Relaxed structures: Fm-3m Cu(111) on Pnma TlAgTe(001)

8 cells of Cu(111) on 1 of TlAgTe(001), with [10-1] along [010]; the film is strained by −0.2% and −3.4% in the plane and +1.3% along its normal. The learned potential PET-MAD placed the film on the substrate, for up to three pairs of terminations. DFT then relaxed up to 6 Å on each side of the interface, with the rest of the substrate held and the rest of the film rigid, and the same atoms of each slab alone.

The interface (Ag12Cu48Te12Tl12), relaxed in r2SCAN+rVV10:
84
Lattice="4.8758 0 0 0 8.7247 0 0 0 48" pbc="T T F"
Te 1.225 2.64 6.748
Tl 3.666 0.351 7.114
Ag 1.222 5.164 7.54
Tl 3.662 4.111 8.872
Te 1.218 7.284 9.109
Ag 1.221 1.593 9.343
Ag 3.657 7.188 10.547
Te 3.659 1.508 10.872
Tl 1.223 4.301 11.438
Tl 1.219 8.616 12.544
Te 3.657 5.976 13.094
Ag 3.657 2.937 13.271
Ag 1.219 5.788 14.549
Te 1.219 2.749 14.726
Tl 3.657 0.109 15.276
Tl 3.657 4.471 16.459
Te 1.219 7.111 17.009
Ag 1.219 1.425 17.186
Ag 3.657 7.299 18.464
Te 3.657 1.614 18.641
Tl 1.219 4.254 19.191
Tl 1.219 8.616 20.374
Te 3.657 5.976 20.924
Ag 3.657 2.937 21.101
Ag 1.219 5.788 22.379
Te 1.219 2.749 22.556
Tl 3.657 0.109 23.107
Tl 3.743 4.678 24.265
Ag 1.007 1.238 24.975
Te 1.371 7.014 24.986
Te 3.444 2.085 26.226
Ag 3.858 7.95 26.181
Tl 1.099 4.353 28.032
Tl 1.145 0.306 28.327
Te 3.525 6.531 28.715
Ag 3.596 2.356 28.873
Cu 1.059 3.624 30.93
Cu 3.506 8.027 30.915
Cu 2.29 1.477 30.987
Cu 4.726 1.469 31.021
Cu 3.498 3.657 31.038
Cu 2.273 5.813 30.954
Cu 4.735 5.814 30.95
Cu 1.066 8.023 31.002
Cu 2.294 0.05 33.025
Cu 4.717 0.045 33.04
Cu 2.28 4.43 33.037
Cu 4.725 4.431 33.039
Cu 1.066 6.592 33.024
Cu 3.504 6.602 33.031
Cu 1.07 2.243 33.059
Cu 3.504 2.238 33.086
Cu 1.067 0.824 35.119
Cu 3.503 0.82 35.13
Cu 2.283 3.015 35.128
Cu 4.726 3.014 35.127
Cu 1.066 5.192 35.126
Cu 3.503 5.195 35.125
Cu 2.281 7.373 35.113
Cu 4.726 7.371 35.119
Cu 2.285 1.597 37.205
Cu 4.723 1.597 37.205
Cu 1.066 3.778 37.205
Cu 3.504 3.778 37.205
Cu 2.285 5.959 37.205
Cu 4.723 5.959 37.205
Cu 1.066 8.14 37.205
Cu 3.504 8.14 37.205
Cu 2.281 0.158 39.258
Cu 4.719 0.158 39.258
Cu 1.062 2.339 39.258
Cu 3.5 2.339 39.258
Cu 2.281 4.52 39.258
Cu 4.719 4.52 39.258
Cu 1.062 6.702 39.258
Cu 3.5 6.702 39.258
Cu 1.064 0.909 41.313
Cu 3.502 0.909 41.313
Cu 2.283 3.09 41.313
Cu 4.72 3.09 41.313
Cu 1.064 5.271 41.313
Cu 3.502 5.271 41.313
Cu 2.283 7.452 41.313
Cu 4.72 7.452 41.313

The strained slab of Fm-3m Cu(111) alone (Cu48), relaxed in r2SCAN+rVV10:
48
Lattice="4.8758 0 0 0 8.7247 0 0 0 24" pbc="T T F"
Cu 2.28 1.511 6.815
Cu 4.718 1.511 6.815
Cu 1.061 3.692 6.815
Cu 3.499 3.692 6.815
Cu 2.28 5.873 6.815
Cu 4.718 5.874 6.815
Cu 1.061 8.055 6.815
Cu 3.499 8.055 6.815
Cu 2.28 0.083 8.874
Cu 4.718 0.084 8.873
Cu 1.061 2.265 8.874
Cu 3.499 2.265 8.874
Cu 2.28 4.446 8.874
Cu 4.718 4.446 8.874
Cu 1.061 6.627 8.874
Cu 3.499 6.627 8.874
Cu 1.061 0.845 10.95
Cu 4.718 3.026 10.95
Cu 1.061 5.208 10.95
Cu 4.718 7.389 10.95
Cu 3.499 0.845 10.95
Cu 2.28 3.026 10.95
Cu 3.499 5.207 10.95
Cu 2.28 7.389 10.95
Cu 2.281 1.605 13.028
Cu 4.718 1.605 13.028
Cu 1.062 3.786 13.028
Cu 3.5 3.786 13.028
Cu 2.281 5.967 13.028
Cu 4.718 5.967 13.028
Cu 1.062 8.149 13.028
Cu 3.5 8.149 13.028
Cu 2.277 0.166 15.081
Cu 4.715 0.166 15.081
Cu 1.058 2.347 15.081
Cu 3.496 2.347 15.081
Cu 2.277 4.529 15.081
Cu 4.715 4.529 15.081
Cu 1.058 6.71 15.081
Cu 3.496 6.71 15.081
Cu 1.059 0.917 17.136
Cu 3.497 0.917 17.136
Cu 2.278 3.098 17.136
Cu 4.716 3.098 17.136
Cu 1.059 5.279 17.136
Cu 3.497 5.279 17.136
Cu 2.278 7.46 17.136
Cu 4.716 7.46 17.136

The interface (Ag12Cu48Te12Tl12), relaxed in r2SCAN+rVV10:
84
Lattice="4.8758 0 0 0 8.7247 0 0 0 48" pbc="T T F"
Tl 3.662 4.638 6.685
Te 1.222 6.618 7.435
Ag 1.227 0.522 8.357
Ag 3.66 7.45 8.916
Te 3.664 1.776 8.98
Tl 1.224 4.191 9.788
Tl 1.219 8.491 11.182
Te 3.657 6 11.424
Ag 3.658 2.845 11.599
Ag 1.219 5.788 12.927
Te 1.219 2.749 13.103
Tl 3.657 0.109 13.654
Tl 3.657 4.471 14.836
Te 1.219 7.111 15.387
Ag 1.219 1.425 15.564
Ag 3.657 7.299 16.842
Te 3.657 1.614 17.018
Tl 1.219 4.254 17.569
Tl 1.219 8.616 18.752
Te 3.657 5.976 19.302
Ag 3.657 2.937 19.479
Ag 1.219 5.788 20.757
Te 1.219 2.749 20.934
Tl 3.657 0.109 21.484
Tl 3.657 4.471 22.667
Te 1.219 7.111 23.217
Ag 1.219 1.425 23.394
Ag 3.657 7.155 24.715
Te 3.658 1.597 24.82
Tl 1.223 4.259 25.362
Tl 1.219 8.469 26.431
Ag 3.665 3.057 27.201
Te 3.663 5.909 27.211
Tl 3.656 0.276 28.627
Te 1.227 2.817 28.761
Ag 1.227 6.059 28.785
Cu 0.021 2.054 31.027
Cu 2.459 2.056 31.026
Cu 1.242 4.296 30.956
Cu 3.68 4.272 31.025
Cu 2.469 6.456 31.049
Cu 1.242 8.592 31
Cu 0.012 6.456 31.056
Cu 3.68 8.603 31.187
Cu 0.038 0.681 33.127
Cu 2.444 0.681 33.126
Cu 3.678 2.842 33.067
Cu 1.241 2.862 33.095
Cu 0.026 5.015 33.088
Cu 2.456 5.016 33.085
Cu 1.241 7.218 33.11
Cu 3.679 7.188 33.154
Cu 1.241 1.444 35.201
Cu 3.678 1.436 35.181
Cu 0.017 3.612 35.178
Cu 2.464 3.613 35.177
Cu 1.241 5.789 35.178
Cu 3.678 5.785 35.196
Cu 0.022 7.979 35.192
Cu 2.459 7.979 35.192
Cu 1.24 0.019 37.268
Cu 3.678 0.019 37.268
Cu 0.021 2.2 37.268
Cu 2.459 2.2 37.268
Cu 1.24 4.381 37.268
Cu 3.678 4.381 37.268
Cu 0.021 6.562 37.268
Cu 2.459 6.562 37.268
Cu 0.018 0.761 39.322
Cu 2.456 0.761 39.322
Cu 1.237 2.942 39.322
Cu 3.675 2.942 39.322
Cu 0.018 5.123 39.322
Cu 2.456 5.123 39.322
Cu 1.237 7.305 39.322
Cu 3.675 7.305 39.322
Cu 1.238 1.512 41.377
Cu 3.676 1.512 41.377
Cu 0.019 3.693 41.377
Cu 2.457 3.693 41.377
Cu 1.238 5.874 41.377
Cu 3.676 5.874 41.377
Cu 0.019 8.055 41.377
Cu 2.457 8.055 41.377

The interface (Ag12Cu48Te12Tl12), relaxed in r2SCAN+rVV10:
84
Lattice="4.8758 0 0 0 8.7247 0 0 0 50.4" pbc="T T F"
Tl 3.663 8.51 7.56
Te 1.213 6.732 8.83
Ag 1.232 0.528 9.983
Ag 3.654 7.396 10.511
Te 3.67 1.778 10.562
Tl 1.225 4.249 11.098
Tl 1.218 8.497 12.78
Te 3.657 5.95 12.939
Ag 3.657 2.882 13.164
Ag 1.219 5.788 14.453
Te 1.219 2.749 14.63
Tl 3.657 0.109 15.18
Tl 3.657 4.471 16.363
Te 1.219 7.111 16.914
Ag 1.219 1.425 17.09
Ag 3.657 7.299 18.368
Te 3.657 1.614 18.545
Tl 1.219 4.254 19.096
Tl 1.219 8.616 20.278
Te 3.657 5.976 20.829
Ag 3.657 2.937 21.005
Ag 1.219 5.788 22.284
Te 1.219 2.749 22.46
Tl 3.657 0.109 23.011
Tl 3.657 4.471 24.193
Te 1.219 7.111 24.744
Ag 1.219 1.425 24.921
Ag 3.657 7.169 26.241
Te 3.656 1.609 26.347
Tl 1.216 4.268 26.893
Tl 1.218 8.484 27.959
Ag 3.65 3.069 28.729
Te 3.654 5.922 28.736
Tl 3.655 0.29 30.152
Te 1.213 2.848 30.29
Ag 1.215 6.083 30.309
Cu 3.646 4.334 32.548
Cu 1.208 4.352 32.48
Cu 1.208 8.655 32.527
Cu 2.429 2.115 32.555
Cu 4.864 2.116 32.555
Cu 2.436 6.517 32.576
Cu 4.857 6.517 32.573
Cu 3.646 8.663 32.716
Cu 1.207 2.924 34.622
Cu 3.645 2.904 34.593
Cu 2.422 5.077 34.611
Cu 4.868 5.077 34.61
Cu 1.207 7.279 34.635
Cu 0.004 0.743 34.654
Cu 2.41 0.743 34.654
Cu 3.645 7.248 34.678
Cu 1.206 1.506 36.727
Cu 3.644 1.499 36.708
Cu 2.43 3.675 36.704
Cu 4.859 3.675 36.703
Cu 3.644 5.846 36.721
Cu 1.206 5.851 36.702
Cu 2.425 8.041 36.718
Cu 4.863 8.041 36.718
Cu 1.206 0.081 38.794
Cu 3.643 0.081 38.794
Cu 2.425 2.262 38.794
Cu 4.862 2.262 38.794
Cu 1.206 4.443 38.794
Cu 3.643 4.443 38.794
Cu 2.425 6.624 38.794
Cu 4.862 6.624 38.794
Cu 2.421 0.823 40.847
Cu 4.859 0.823 40.847
Cu 1.202 3.004 40.847
Cu 3.64 3.004 40.847
Cu 2.421 5.186 40.847
Cu 4.859 5.186 40.847
Cu 1.202 7.367 40.847
Cu 3.64 7.367 40.847
Cu 1.203 1.574 42.902
Cu 3.641 1.574 42.902
Cu 2.422 3.755 42.902
Cu 4.86 3.755 42.902
Cu 1.203 5.936 42.902
Cu 3.641 5.936 42.902
Cu 2.422 8.117 42.902
Cu 4.86 8.117 42.902
